Relaxed structures: Fm-3m MgO(100) on Fm-3m MgSe(100)

8 cells of MgO(100) on 5 of MgSe(100), with [010] along [01-3]; the film is strained by +3.0% and +3.0% in the plane and −1.4% along its normal. The learned potential PET-MAD placed the film on the substrate, for up to three pairs of terminations. DFT then relaxed up to 6 Å on each side of the interface, with the rest of the substrate held and the rest of the film rigid, and the same atoms of each slab alone.

The strained slab of Fm-3m MgO(100) alone (72 Mg and 72 O atoms), relaxed in r2SCAN+rVV10:
144
Lattice="3.8544 7.7089 0 -7.7089 3.8544 0 0 0 30.24" pbc="T T F"
O 0.007 1.931 6.831
O -3.848 3.858 6.831
O -0.957 4.822 6.831
O 1.934 5.786 6.831
O -4.811 6.749 6.831
O -1.92 7.713 6.831
O 0.97 8.676 6.831
O -2.884 10.604 6.831
Mg -1.921 2.895 6.876
Mg 0.97 3.858 6.876
Mg -5.775 4.822 6.876
Mg -2.884 5.785 6.876
Mg 0.007 6.749 6.876
Mg 2.898 7.713 6.876
Mg -3.848 8.676 6.876
Mg -0.957 9.64 6.876
Mg 0.007 1.931 8.918
O -1.92 2.895 8.927
Mg -3.848 3.858 8.918
O 0.971 3.858 8.927
O -5.775 4.822 8.927
Mg -0.957 4.822 8.918
O -2.884 5.785 8.927
Mg 1.934 5.785 8.918
Mg -4.811 6.749 8.918
O 0.007 6.749 8.927
Mg -1.92 7.713 8.918
O 2.898 7.713 8.927
O -3.848 8.676 8.927
Mg 0.97 8.676 8.918
O -0.957 9.64 8.927
Mg -2.884 10.603 8.918
O 0.007 1.931 10.989
Mg -1.92 2.895 10.99
O -3.848 3.858 10.989
Mg 0.971 3.858 10.99
Mg -5.775 4.822 10.99
O -0.957 4.822 10.989
Mg -2.884 5.785 10.99
O 1.934 5.785 10.989
O -4.811 6.749 10.989
Mg 0.007 6.749 10.99
O -1.92 7.713 10.989
Mg 2.898 7.713 10.99
Mg -3.847 8.676 10.99
O 0.971 8.676 10.989
Mg -0.957 9.64 10.99
O -2.884 10.603 10.989
Mg 0.007 1.931 13.056
O -1.92 2.895 13.056
Mg -3.847 3.858 13.056
O 0.971 3.858 13.056
O -5.775 4.822 13.056
Mg -0.956 4.822 13.056
O -2.884 5.785 13.056
Mg 1.934 5.785 13.056
Mg -4.811 6.749 13.056
O 0.007 6.749 13.056
Mg -1.92 7.713 13.056
O 2.898 7.713 13.056
O -3.847 8.676 13.056
Mg 0.971 8.676 13.056
O -0.957 9.64 13.056
Mg -2.884 10.603 13.056
O 0.007 1.931 15.12
Mg -1.92 2.895 15.12
O -3.847 3.858 15.12
Mg 0.971 3.858 15.12
Mg -5.775 4.822 15.12
O -0.956 4.822 15.12
Mg -2.884 5.785 15.12
O 1.934 5.785 15.12
O -4.811 6.749 15.12
Mg 0.007 6.749 15.12
O -1.92 7.713 15.12
Mg 2.898 7.713 15.12
Mg -3.847 8.676 15.12
O 0.971 8.676 15.12
Mg -0.957 9.64 15.12
O -2.884 10.603 15.12
Mg 0.007 1.931 17.184
O -1.92 2.895 17.184
Mg -3.847 3.858 17.184
O 0.971 3.858 17.184
O -5.775 4.822 17.184
Mg -0.956 4.822 17.184
O -2.884 5.785 17.184
Mg 1.934 5.785 17.184
Mg -4.811 6.749 17.184
O 0.007 6.749 17.184
Mg -1.92 7.713 17.184
O 2.898 7.713 17.184
O -3.847 8.676 17.184
Mg 0.971 8.676 17.184
O -0.957 9.64 17.184
Mg -2.884 10.603 17.184
O 0.005 1.93 19.236
O -3.849 3.858 19.236
O -0.958 4.821 19.236
O 1.932 5.785 19.236
O -4.813 6.749 19.236
O -1.922 7.712 19.236
O 0.969 8.676 19.236
O -2.886 10.603 19.236
Mg -1.924 2.894 19.251
Mg 0.967 3.858 19.251
Mg -5.778 4.821 19.251
Mg -2.888 5.785 19.251
Mg 0.003 6.748 19.251
Mg 2.894 7.712 19.251
Mg -3.851 8.676 19.251
Mg -0.96 9.639 19.251
Mg 0.005 1.932 21.316
O -1.923 2.894 21.299
Mg -3.849 3.859 21.316
O 0.968 3.858 21.299
O -5.778 4.821 21.299
Mg -0.958 4.822 21.316
O -2.887 5.785 21.299
Mg 1.933 5.786 21.316
Mg -4.813 6.75 21.316
O 0.004 6.749 21.299
Mg -1.922 7.713 21.316
O 2.895 7.712 21.299
O -3.851 8.676 21.299
Mg 0.969 8.677 21.316
O -0.96 9.639 21.299
Mg -2.885 10.604 21.316
O 0.005 1.931 23.395
Mg -1.922 2.894 23.372
O -3.85 3.858 23.395
Mg 0.968 3.858 23.372
Mg -5.777 4.821 23.372
O -0.959 4.822 23.395
Mg -2.886 5.785 23.372
O 1.932 5.785 23.395
O -4.813 6.749 23.395
Mg 0.005 6.749 23.372
O -1.922 7.712 23.395
Mg 2.896 7.712 23.372
Mg -3.85 8.676 23.372
O 0.968 8.676 23.395
Mg -0.959 9.639 23.372
O -2.886 10.603 23.395
